Relaxed point defects in Be2Si2AsP3 (C2)

Each is one defect in a periodic cell, named by the atoms that it adds and removes. Nearby atoms may have rearranged, and its site needn't be the most stable one. Unless it was free, the lattice is the bulk crystal's, which may come from another functional.

Cu in place of one Si atom (As6Be12CuP18Si11, charge +2, atomic moments summing to 0.6 μB), relaxed in r2SCAN:
48
Lattice="3.4528 -7.7514 4.6258 3.4528 7.7514 4.6258 -4.6133 0 9.262" pbc="T T T"
P 1.149 -1.362 3.519
P 1.118 3.861 3.532
Be -0.487 0.037 3.999
As 3.451 -3.878 4.682
Be 1.667 2.585 5.215
Be 1.664 -2.594 5.278
P 0.016 1.245 5.724
Si 4.03 -0.054 6.371
Si 4.037 5.092 6.384
Cu 4.115 -5.313 6.475
P 2.275 -6.584 6.899
P 2.311 -1.402 6.938
P 2.297 3.762 6.931
Si 0.561 -5.241 7.474
Si 0.551 -0.071 7.478
Si 0.576 5.108 7.471
P 4.552 1.247 8.141
P -1.177 3.822 8.149
P -1.17 -1.37 8.15
Be -2.819 0.003 8.636
Be 2.913 2.602 8.635
Be 2.906 -2.557 8.654
As 1.154 -3.835 9.24
As 1.129 6.53 9.238
As 1.132 1.316 9.264
Be 5.127 0.015 9.817
Be -0.637 -2.588 9.858
Be -0.632 2.631 9.857
P 3.479 -1.336 10.35
P -2.214 1.206 10.284
P 3.466 3.819 10.342
Si 1.712 -5.236 11.018
Si 1.718 -0.084 11.039
Si 1.721 5.102 11.005
P -0.007 -6.583 11.568
P -0.007 -1.461 11.578
P -0.015 3.765 11.563
Si -1.746 -5.246 12.127
Si -1.726 -0.062 12.095
Si -1.747 5.111 12.117
P 2.25 1.24 12.781
Be 0.643 -2.6 13.32
Be 0.621 2.608 13.268
As -1.159 1.358 13.86
As -1.148 6.527 13.89
Be 2.819 0.032 14.473
P 1.169 -1.34 14.98
P 1.174 3.82 14.985

Fe in place of one Si atom (As6Be12FeP18Si11, charge -2, atomic moments summing to 3.4 μB), loosely relaxed in r2SCAN:
48
Lattice="3.4528 -7.7514 4.6258 3.4528 7.7514 4.6258 -4.6133 0 9.262" pbc="T T T"
P 1.123 -1.306 3.512
P 1.141 3.866 3.565
Be -0.549 0.022 3.988
As 3.443 -3.836 4.628
As 3.427 1.332 4.616
Be 1.689 -2.582 5.189
Be 1.682 2.621 5.234
P 0.023 1.261 5.725
Fe 4.059 -5.275 6.439
Si 4.032 -0.069 6.386
Si 4.032 5.12 6.396
P 2.237 -6.584 6.924
P 2.305 -1.41 6.931
P 2.32 3.771 6.965
Si 0.555 -5.291 7.483
Si 0.582 -0.071 7.473
Si 0.57 5.09 7.49
P -1.164 -1.339 8.145
P 4.595 1.25 8.138
P -1.167 3.816 8.165
Be 2.927 -2.599 8.657
Be -2.795 0.016 8.676
Be 2.957 2.581 8.662
As 1.139 -3.844 9.244
As 1.186 1.336 9.249
As 1.141 6.509 9.264
Be -0.625 -2.6 9.859
Be 5.106 -0.01 9.87
Be -0.601 2.549 9.864
P 3.451 -1.353 10.361
P -2.22 1.226 10.355
P 3.475 3.832 10.372
Si 1.72 -5.243 11.027
Si 1.718 -0.082 11.037
Si 1.717 5.082 11.029
P -0.01 -6.563 11.578
P 0.016 -1.435 11.585
P -0.026 3.773 11.572
Si -1.733 -5.194 12.125
Si -1.717 -0.074 12.065
Si -1.765 5.105 12.169
P 2.223 1.255 12.793
Be 0.607 -2.61 13.295
Be 0.574 2.582 13.278
As -1.132 6.551 13.895
Be 2.809 0.001 14.492
P 1.166 -1.344 15.001
P 1.146 3.835 14.968

Fe in place of one Si atom (As6Be12FeP18Si11, atomic moments summing to 3.5 μB), loosely relaxed in r2SCAN:
48
Lattice="3.4528 -7.7514 4.6258 3.4528 7.7514 4.6258 -4.6133 0 9.262" pbc="T T T"
P 1.124 -1.334 3.523
P 1.131 3.86 3.558
Be -0.516 0.008 4.018
As 3.438 -3.846 4.641
Be 1.675 -2.559 5.224
Be 1.679 2.597 5.237
P 0.022 1.251 5.737
Fe 4.078 -5.273 6.42
Si 4.029 -0.059 6.387
Si 4.028 5.102 6.393
P 2.277 -6.61 6.929
P 2.309 -1.402 6.944
P 2.3 3.766 6.955
Si 0.585 -5.237 7.477
Si 0.565 -0.075 7.485
Si 0.567 5.1 7.488
P -1.169 -1.358 8.149
P 4.573 1.252 8.147
P -1.19 3.829 8.162
Be -2.816 -0.018 8.64
Be 2.923 -2.57 8.665
Be 2.923 2.588 8.659
As 1.153 -3.825 9.255
As 1.137 1.331 9.264
As 1.137 6.516 9.258
Be 5.127 -0.005 9.838
Be -0.629 -2.597 9.864
Be -0.645 2.595 9.862
P -2.251 1.166 10.343
P 3.486 3.834 10.349
P 3.466 -1.333 10.365
Si 1.718 -5.24 11.027
Si 1.719 -0.073 11.04
Si 1.725 5.088 11.02
P -0.007 -6.573 11.575
P 0.007 -1.437 11.586
P -0.021 3.765 11.567
Si -1.739 -5.224 12.123
Si -1.722 -0.088 12.108
Si -1.752 5.102 12.132
P 2.268 1.258 12.781
Be 0.622 -2.572 13.3
Be 0.609 2.593 13.278
As -1.164 1.346 13.876
As -1.15 6.52 13.885
Be 2.822 0.014 14.483
P 1.167 -1.332 14.995
P 1.16 3.832 14.986

Fe in place of one Si atom (As6Be12FeP18Si11, charge +2, atomic moments summing to 2.2 μB), relaxed in r2SCAN:
48
Lattice="3.4528 -7.7514 4.6258 3.4528 7.7514 4.6258 -4.6133 0 9.262" pbc="T T T"
P 1.139 -1.36 3.521
Be -0.495 -0.004 4.035
As 3.469 -3.87 4.703
Be 1.667 2.553 5.219
Be 1.657 -2.565 5.27
P 0.022 1.24 5.732
Fe 4.074 -5.331 6.424
Si 4.039 -0.058 6.396
Si 4.037 5.077 6.389
P 2.272 -6.566 6.945
P 2.306 -1.391 6.944
P 2.289 3.763 6.925
Si 0.532 -5.228 7.485
Si 0.551 -0.068 7.49
Si 0.564 5.097 7.474
P 4.558 -3.92 8.105
P -1.171 -1.353 8.167
P 4.556 1.257 8.16
P -1.188 3.83 8.156
Be -2.837 -0.001 8.629
Be 2.909 2.6 8.647
Be 2.874 -2.563 8.651
As 1.135 6.522 9.243
As 1.136 -3.829 9.258
As 1.141 1.322 9.269
Be 5.13 -0.005 9.81
Be -0.642 -2.583 9.872
Be -0.601 2.636 9.85
P 3.481 -1.339 10.349
P -2.211 1.224 10.33
P 3.483 3.835 10.348
Si 1.727 -5.241 11.027
Si 1.727 -0.076 11.044
Si 1.734 5.109 11.02
P -0.004 -6.565 11.577
P -0.002 -1.439 11.584
P -0.006 3.776 11.566
Si -1.746 -5.25 12.138
Si -1.726 -0.078 12.121
Si -1.738 5.103 12.103
P 2.245 1.241 12.796
Be 0.655 -2.567 13.314
Be 0.61 2.605 13.283
As -1.16 1.35 13.882
As -1.153 6.512 13.894
Be 2.833 0.025 14.482
P 1.178 -1.325 14.992
P 1.179 3.823 15.002

Fe in place of one Si atom (As6Be12FeP18Si11, charge -4, atomic moments summing to 2.4 μB), loosely relaxed in r2SCAN:
48
Lattice="3.4528 -7.7514 4.6258 3.4528 7.7514 4.6258 -4.6133 0 9.262" pbc="T T T"
P 1.121 -1.297 3.51
P 1.123 3.84 3.544
Be -0.562 0.028 3.982
As 3.414 1.337 4.61
As 3.452 -3.832 4.657
Be 1.695 -2.581 5.177
Be 1.676 2.637 5.224
P 0.028 1.266 5.719
Fe 4.064 -5.27 6.433
Si 4.031 -0.067 6.393
Si 4.032 5.124 6.392
P 2.278 -6.573 6.921
P 2.304 -1.411 6.93
P 2.322 3.771 6.968
Si 0.571 -5.322 7.482
Si 0.581 -0.073 7.466
Si 0.561 5.08 7.488
P -1.162 -1.344 8.149
P 4.601 1.251 8.148
P -1.171 3.807 8.173
Be 2.945 -2.597 8.653
Be -2.783 0.021 8.684
Be 2.967 2.585 8.656
As 1.145 -3.841 9.235
As 1.199 1.339 9.245
As 1.131 6.509 9.271
Be -0.625 -2.604 9.86
Be 5.115 0.001 9.886
Be -0.605 2.538 9.868
P -2.235 1.252 10.348
P 3.457 -1.349 10.362
P 3.485 3.825 10.375
Si 1.716 -5.245 11.024
Si 1.714 -0.093 11.043
Si 1.718 5.064 11.031
P -0.017 -6.558 11.586
P 0.017 -1.446 11.587
P -0.031 3.768 11.57
Si -1.721 -0.066 12.03
Si -1.737 -5.169 12.14
Si -1.785 5.091 12.189
P 2.211 1.253 12.8
Be 0.601 -2.616 13.29
Be 0.563 2.579 13.277
As -1.124 6.568 13.892
Be 2.799 0.006 14.5
P 1.165 -1.349 15.006
P 1.144 3.834 14.959

Fe in place of one Si atom (As6Be12FeP18Si11, charge -3, atomic moments summing to 2.6 μB), loosely relaxed in r2SCAN:
48
Lattice="3.4528 -7.7514 4.6258 3.4528 7.7514 4.6258 -4.6133 0 9.262" pbc="T T T"
P 1.125 -1.302 3.512
P 1.117 3.848 3.552
Be -0.562 0.016 3.989
As 3.412 1.334 4.606
As 3.468 -3.833 4.652
Be 1.7 -2.588 5.179
Be 1.669 2.63 5.225
P 0.019 1.258 5.727
Fe 4.063 -5.265 6.44
Si 4.029 -0.066 6.382
Si 4.035 5.127 6.391
P 2.285 -6.579 6.932
P 2.305 -1.413 6.929
P 2.321 3.776 6.962
Si 0.581 -5.321 7.48
Si 0.583 -0.076 7.474
Si 0.563 5.089 7.487
P -1.165 -1.347 8.14
P 4.605 1.251 8.136
P -1.169 3.816 8.169
Be 2.939 -2.595 8.664
Be -2.784 0.019 8.683
Be 2.965 2.58 8.656
As 1.141 -3.847 9.238
As 1.191 1.342 9.244
As 1.133 6.498 9.272
Be -0.623 -2.603 9.858
Be 5.116 0.007 9.889
Be -0.613 2.538 9.865
P -2.25 1.247 10.347
P 3.453 -1.341 10.365
P 3.483 3.819 10.374
Si 1.719 -5.241 11.027
Si 1.716 -0.077 11.037
Si 1.717 5.061 11.028
P -0.012 -6.559 11.581
P 0.019 -1.433 11.583
P -0.034 3.766 11.569
Si -1.726 -0.061 12.032
Si -1.725 -5.17 12.142
Si -1.786 5.089 12.19
P 2.217 1.258 12.796
Be 0.603 -2.603 13.287
Be 0.563 2.578 13.278
As -1.128 6.559 13.893
Be 2.801 0.002 14.497
P 1.166 -1.348 15.012
P 1.142 3.831 14.962

Fe in place of one Si atom (As6Be12FeP18Si11, charge -1, atomic moments summing to 4.2 μB), loosely relaxed in r2SCAN:
48
Lattice="3.4528 -7.7514 4.6258 3.4528 7.7514 4.6258 -4.6133 0 9.262" pbc="T T T"
P 1.125 -1.319 3.516
P 1.14 3.879 3.565
Be -0.544 0.003 4.014
As 3.447 -3.824 4.617
As 3.435 1.338 4.619
Be 1.681 -2.578 5.21
Be 1.677 2.602 5.235
P 0.02 1.255 5.731
Fe 4.053 -5.278 6.431
Si 4.031 -0.067 6.39
Si 4.031 5.109 6.394
P 2.233 -6.603 6.943
P 2.304 -1.405 6.937
P 2.312 3.769 6.956
Si 0.558 -5.268 7.486
Si 0.577 -0.071 7.479
Si 0.569 5.092 7.488
P -1.166 -1.344 8.145
P 4.589 1.251 8.144
P -1.173 3.824 8.161
Be 2.915 -2.585 8.662
Be -2.804 -0.001 8.658
Be 2.948 2.584 8.657
As 1.139 -3.836 9.251
As 1.177 1.339 9.25
As 1.138 6.505 9.265
Be -0.628 -2.595 9.86
Be 5.11 -0.014 9.858
Be -0.603 2.567 9.858
P -2.213 1.212 10.341
P 3.453 -1.346 10.363
P 3.478 3.831 10.366
Si 1.721 -5.241 11.028
Si 1.719 -0.072 11.035
Si 1.721 5.084 11.027
P -0.006 -6.567 11.576
P 0.009 -1.424 11.578
P -0.019 3.767 11.573
Si -1.733 -5.215 12.123
Si -1.723 -0.075 12.086
Si -1.749 5.107 12.144
P 2.239 1.255 12.791
Be 0.617 -2.591 13.287
Be 0.588 2.583 13.282
As -1.142 6.537 13.892
Be 2.815 0.002 14.488
P 1.166 -1.335 14.995
P 1.155 3.834 14.979

Fe in place of one Si atom (As6Be12FeP18Si11, charge +1, atomic moments summing to 2.8 μB), loosely relaxed in r2SCAN:
48
Lattice="3.4528 -7.7514 4.6258 3.4528 7.7514 4.6258 -4.6133 0 9.262" pbc="T T T"
P 1.136 -1.37 3.52
Be -0.5 0.002 4.003
As 3.455 -3.91 4.684
Be 1.66 2.578 5.208
Be 1.656 -2.587 5.266
P 0.011 1.243 5.717
Si 4.02 -0.062 6.361
Si 4.023 5.082 6.384
Fe 4.096 -5.301 6.464
P 2.275 -6.585 6.876
P 2.303 -1.401 6.938
P 2.284 3.758 6.923
Si 0.563 -5.232 7.468
Si 0.546 -0.08 7.47
Si 0.565 5.099 7.467
P 4.556 -3.862 8.131
P -1.177 -1.372 8.141
P 4.55 1.237 8.131
P -1.19 3.825 8.139
Be -2.826 -0.037 8.612
Be 2.904 2.58 8.632
Be 2.897 -2.555 8.669
As 1.144 -3.83 9.244
As 1.133 6.518 9.231
As 1.121 1.316 9.253
Be 5.116 -0.02 9.811
Be -0.645 2.605 9.841
Be -0.641 -2.606 9.854
P -2.271 1.183 10.288
P 3.465 3.822 10.333
P 3.458 -1.332 10.355
Si 1.709 -5.247 11.01
Si 1.709 -0.082 11.031
Si 1.715 5.095 11.001
P -0.007 -6.594 11.555
P -0.02 -1.444 11.571
P -0.023 3.759 11.554
Si -1.748 -5.273 12.115
Si -1.746 -0.083 12.097
Si -1.74 5.111 12.106
P 2.26 1.247 12.768
Be 0.631 -2.587 13.302
Be 0.614 2.591 13.266
As -1.175 1.352 13.851
As -1.157 6.509 13.879
Be 2.818 0.011 14.459
P 1.162 -1.334 14.972
P 1.162 3.819 14.996

Cr in place of one Si atom (As6Be12CrP18Si11, charge +2, atomic moments summing to 1.9 μB), relaxed in r2SCAN:
48
Lattice="3.4528 -7.7514 4.6258 3.4528 7.7514 4.6258 -4.6133 0 9.262" pbc="T T T"
P 1.127 -1.35 3.529
P 1.145 3.842 3.544
Be -0.512 0.011 4.03
As 3.446 -3.861 4.629
As 3.441 1.333 4.628
Be 1.672 -2.56 5.237
Be 1.67 2.612 5.252
P 0.037 1.238 5.732
Cr 4.048 -5.298 6.418
Si 4.033 -0.071 6.393
Si 4.036 5.113 6.387
P 2.222 -6.593 6.946
P 2.302 -1.419 6.945
P 2.323 3.757 6.95
Si 0.519 -5.242 7.5
Si 0.585 -0.067 7.489
Si 0.571 5.1 7.489
P -1.177 -1.335 8.168
P 4.571 1.231 8.153
P -1.167 3.82 8.157
Be -2.825 0.01 8.634
Be 2.901 -2.572 8.655
Be 2.943 2.61 8.66
As 1.155 6.521 9.25
As 1.128 -3.833 9.263
As 1.171 1.329 9.264
Be 5.114 -0.007 9.837
Be -0.592 2.608 9.85
Be -0.632 -2.575 9.86
P -2.206 1.21 10.347
P 3.477 -1.36 10.355
P 3.481 3.831 10.362
Si 1.731 -5.235 11.024
Si 1.715 -0.085 11.033
Si 1.726 5.126 11.031
P -0.001 -6.579 11.569
P -0.006 -1.451 11.581
P -0.008 3.765 11.561
Si -1.749 -5.231 12.101
Si -1.724 -0.083 12.115
Si -1.739 5.119 12.12
P 2.218 1.226 12.797
Be 0.64 -2.576 13.297
Be 0.588 2.616 13.273
As -1.148 6.523 13.884
Be 2.801 0.021 14.487
P 1.181 -1.34 14.978
P 1.16 3.823 14.968

Cr in place of one Si atom (As6Be12CrP18Si11, atomic moments summing to 1.9 μB), loosely relaxed in r2SCAN:
48
Lattice="3.4528 -7.7514 4.6258 3.4528 7.7514 4.6258 -4.6133 0 9.262" pbc="T T T"
P 1.131 -1.337 3.524
P 1.13 3.866 3.539
Be -0.524 -0.004 4.028
As 3.443 1.343 4.625
Be 1.674 -2.579 5.237
Be 1.67 2.581 5.228
P 0.016 1.251 5.737
Cr 4.055 -5.295 6.418
Si 4.033 -0.065 6.394
Si 4.028 5.098 6.396
P 2.241 -6.6 6.948
P 2.303 -1.398 6.941
P 2.302 3.763 6.942
Si 0.547 -5.245 7.49
Si 0.57 -0.069 7.486
Si 0.572 5.096 7.482
P 4.582 1.255 8.147
P -1.17 -1.342 8.154
P -1.173 3.829 8.155
Be -2.822 -0.005 8.647
Be 2.899 -2.577 8.657
Be 2.934 2.587 8.653
As 1.136 -3.827 9.256
As 1.161 1.338 9.259
As 1.14 6.512 9.255
Be 5.118 -0.011 9.839
Be -0.635 -2.593 9.865
Be -0.604 2.595 9.856
P -2.212 1.204 10.346
P 3.464 -1.342 10.355
P 3.477 3.835 10.361
Si 1.716 -5.239 11.027
Si 1.721 -0.075 11.033
Si 1.724 5.098 11.024
P -0.004 -6.575 11.572
P 0.008 -1.429 11.581
P -0.012 3.772 11.572
Si -1.733 -5.233 12.119
Si -1.717 -0.087 12.115
Si -1.738 5.113 12.122
P 2.244 1.252 12.784
Be 0.634 -2.584 13.295
Be 0.598 2.588 13.283
As -1.151 -3.835 13.898
As -1.149 6.524 13.892
Be 2.822 0.007 14.48
P 1.171 -1.326 14.988
P 1.157 3.834 14.989

Cr in place of one Si atom (As6Be12CrP18Si11, charge -2, atomic moments summing to 3.1 μB), loosely relaxed in r2SCAN:
48
Lattice="3.4528 -7.7514 4.6258 3.4528 7.7514 4.6258 -4.6133 0 9.262" pbc="T T T"
P 1.131 -1.294 3.507
P 1.131 3.951 3.638
Be -0.552 0.036 3.971
As 3.413 -3.856 4.64
As 3.412 1.346 4.603
Be 1.673 -2.585 5.188
Be 1.676 2.634 5.239
P 0.022 1.265 5.718
Si 4.024 -0.069 6.372
Si 4.035 5.126 6.394
Cr 4.115 -5.295 6.49
P 2.194 -6.579 6.9
P 2.297 -1.408 6.923
P 2.324 3.779 6.973
Si 0.534 -5.285 7.488
Si 0.581 -0.07 7.466
Si 0.563 5.09 7.486
P -1.155 -1.354 8.13
P 4.595 1.24 8.125
P -1.167 3.809 8.169
Be -2.775 -0.013 8.649
Be 2.9 -2.559 8.67
Be 2.973 2.577 8.652
As 1.134 -3.838 9.243
As 1.213 1.326 9.241
As 1.14 6.513 9.257
Be -0.626 -2.599 9.86
Be 5.092 -0.016 9.855
Be -0.57 2.546 9.856
P -2.143 1.172 10.292
P 3.432 -1.342 10.373
P 3.469 3.822 10.366
Si 1.72 -5.241 11.023
Si 1.717 5.076 11.019
Si 1.711 -0.075 11.055
P -0.003 -6.574 11.573
P 0.016 -1.453 11.599
P -0.031 3.77 11.567
Si -1.73 -5.214 12.125
Si -1.704 -0.068 12.05
Si -1.759 5.109 12.191
P 2.205 1.261 12.814
Be 0.6 -2.636 13.316
Be 0.566 2.595 13.285
As -1.121 6.572 13.899
Be 2.802 -0.004 14.493
P 1.163 -1.355 15.01
P 1.151 3.836 14.98

Cr in place of one Si atom (As6Be12CrP18Si11, charge -4, atomic moments summing to 3.3 μB), loosely relaxed in r2SCAN:
48
Lattice="3.4528 -7.7514 4.6258 3.4528 7.7514 4.6258 -4.6133 0 9.262" pbc="T T T"
P 1.115 -1.298 3.508
P 1.142 3.948 3.638
Be -0.558 0.035 3.978
As 3.448 -3.834 4.649
As 3.394 1.343 4.598
Be 1.692 -2.59 5.175
Be 1.672 2.641 5.236
P 0.025 1.276 5.712
Si 4.026 -0.058 6.381
Si 4.033 5.126 6.391
Cr 4.122 -5.348 6.528
P 2.165 -6.624 6.93
P 2.3 -1.406 6.923
P 2.33 3.773 6.981
Si 0.533 -5.314 7.49
Si 0.577 -0.068 7.46
Si 0.562 5.079 7.485
P -1.156 -1.357 8.137
P 4.609 1.247 8.14
P -1.165 3.807 8.175
Be 2.905 -2.568 8.66
Be -2.766 0.003 8.65
Be 2.991 2.585 8.652
As 1.133 -3.838 9.235
As 1.229 1.342 9.233
As 1.132 6.511 9.268
Be -0.631 -2.602 9.864
Be 5.091 -0.023 9.862
Be -0.557 2.553 9.854
P -2.109 1.185 10.282
P 3.434 -1.355 10.361
P 3.481 3.82 10.369
Si 1.715 -5.24 11.022
Si 1.704 -0.09 11.044
Si 1.716 5.061 11.021
P -0.014 -6.561 11.576
P 0.016 -1.452 11.594
P -0.039 3.774 11.576
Si -1.729 -0.067 12.031
Si -1.728 -5.174 12.143
Si -1.773 5.122 12.187
P 2.182 1.263 12.807
Be 0.604 -2.626 13.294
Be 0.541 2.582 13.286
As -1.107 6.588 13.896
Be 2.795 0.014 14.489
P 1.163 -1.342 14.999
P 1.143 3.83 14.963

Cr in place of one Si atom (As6Be12CrP18Si11, charge -3, atomic moments summing to 3.5 μB), loosely relaxed in r2SCAN:
48
Lattice="3.4528 -7.7514 4.6258 3.4528 7.7514 4.6258 -4.6133 0 9.262" pbc="T T T"
P 1.12 -1.296 3.506
P 1.129 3.95 3.639
Be -0.559 0.023 3.986
As 3.458 -3.826 4.637
As 3.397 1.337 4.601
Be 1.697 -2.589 5.173
Be 1.669 2.639 5.233
P 0.022 1.265 5.719
Si 4.028 -0.057 6.376
Si 4.037 5.128 6.392
Cr 4.114 -5.33 6.519
P 2.177 -6.632 6.938
P 2.301 -1.407 6.922
P 2.329 3.78 6.975
Si 0.546 -5.315 7.488
Si 0.582 -0.069 7.467
Si 0.563 5.089 7.489
P -1.158 -1.359 8.123
P 4.61 1.25 8.134
P -1.166 3.815 8.17
Be -2.771 -0.006 8.649
Be 2.897 -2.566 8.67
Be 2.985 2.581 8.654
As 1.13 -3.846 9.238
As 1.219 1.343 9.234
As 1.133 6.501 9.276
Be -0.627 -2.601 9.856
Be 5.092 -0.02 9.868
Be -0.572 2.546 9.855
P -2.133 1.179 10.282
P 3.428 -1.35 10.369
P 3.483 3.814 10.37
Si 1.724 -5.238 11.023
Si 1.708 -0.072 11.044
Si 1.716 5.051 11.021
P -0.006 -6.558 11.574
P 0.019 -1.44 11.583
P -0.042 3.767 11.576
Si -1.727 -0.062 12.032
Si -1.719 -5.176 12.144
Si -1.778 5.112 12.186
P 2.191 1.268 12.807
Be 0.607 -2.609 13.287
Be 0.545 2.581 13.288
As -1.116 6.574 13.895
Be 2.799 0.009 14.491
P 1.163 -1.341 15.005
P 1.143 3.83 14.967

Cr in place of one Si atom (As6Be12CrP18Si11, charge -1, atomic moments summing to 2.5 μB), loosely relaxed in r2SCAN:
48
Lattice="3.4528 -7.7514 4.6258 3.4528 7.7514 4.6258 -4.6133 0 9.262" pbc="T T T"
P 1.132 -1.335 3.526
Be -0.533 0.007 3.999
As 3.42 1.345 4.592
As 3.46 -3.859 4.674
Be 1.687 -2.596 5.225
Be 1.658 2.616 5.217
P 0.014 1.258 5.726
Si 4.021 -0.056 6.377
Si 4.032 5.104 6.398
Cr 4.175 -5.287 6.501
P 2.275 -6.572 6.92
P 2.296 -1.391 6.935
P 2.307 3.769 6.951
Si 0.573 -5.26 7.486
Si 0.566 -0.068 7.473
Si 0.564 5.094 7.484
P -1.156 -1.378 8.123
P 4.588 1.247 8.137
P 4.524 -3.779 8.238
P -1.175 3.821 8.159
Be -2.79 -0.061 8.602
Be 2.943 2.573 8.65
Be 2.88 -2.51 8.698
As 1.14 -3.825 9.257
As 1.166 1.336 9.255
As 1.141 6.509 9.253
Be -0.63 -2.601 9.866
Be 5.125 0.002 9.86
Be -0.625 2.558 9.856
P -2.208 1.117 10.264
P 3.455 -1.306 10.386
P 3.475 3.821 10.357
Si 1.718 -5.239 11.025
Si 1.715 5.069 11.008
Si 1.714 -0.062 11.052
P -0.003 -6.576 11.566
P 0.015 -1.44 11.593
P -0.044 3.768 11.57
Si -1.721 -5.224 12.142
Si -1.722 -0.099 12.066
Si -1.773 5.121 12.149
P 2.241 1.276 12.793
Be 0.615 -2.608 13.309
Be 0.586 2.594 13.283
As -1.136 6.536 13.892
Be 2.813 0.008 14.478
P 1.163 -1.325 14.99
P 1.158 3.83 14.997

Cr in place of one Si atom (As6Be12CrP18Si11, charge +1, atomic moments summing to 1.3 μB), loosely relaxed in r2SCAN:
48
Lattice="3.4528 -7.7514 4.6258 3.4528 7.7514 4.6258 -4.6133 0 9.262" pbc="T T T"
P 1.133 -1.34 3.532
P 1.152 3.844 3.535
Be -0.506 0.004 4.041
As 3.453 -3.86 4.644
As 3.445 1.346 4.629
Be 1.675 -2.558 5.246
Be 1.671 2.591 5.256
P 0.029 1.25 5.748
Cr 4.053 -5.289 6.422
Si 4.032 -0.064 6.399
Si 4.035 5.105 6.397
P 2.244 -6.579 6.946
P 2.308 -1.403 6.954
P 2.316 3.766 6.956
Si 0.537 -5.239 7.502
Si 0.583 -0.067 7.498
Si 0.576 5.1 7.494
P -1.166 -1.331 8.168
P 4.577 1.247 8.156
P -1.167 3.832 8.163
Be -2.826 -0.005 8.641
Be 2.896 -2.581 8.665
Be 2.941 2.598 8.667
As 1.136 -3.825 9.269
As 1.165 1.336 9.272
As 1.154 6.528 9.257
Be 5.12 -0.018 9.84
Be -0.634 -2.587 9.87
Be -0.596 2.604 9.855
P 3.474 -1.349 10.365
P -2.222 1.219 10.36
P 3.487 3.84 10.367
Si 1.726 -5.236 11.034
Si 1.721 -0.081 11.039
Si 1.732 5.123 11.034
P 0.001 -6.57 11.579
P -0.001 -1.437 11.589
P -0.005 3.776 11.565
Si -1.745 -5.233 12.109
Si -1.72 -0.083 12.122
Si -1.731 5.12 12.122
P 2.236 1.243 12.794
Be 0.647 -2.571 13.306
Be 0.595 2.602 13.278
As -1.148 6.524 13.893
Be 2.816 0.015 14.487
P 1.177 -1.323 14.99
P 1.158 3.834 14.983
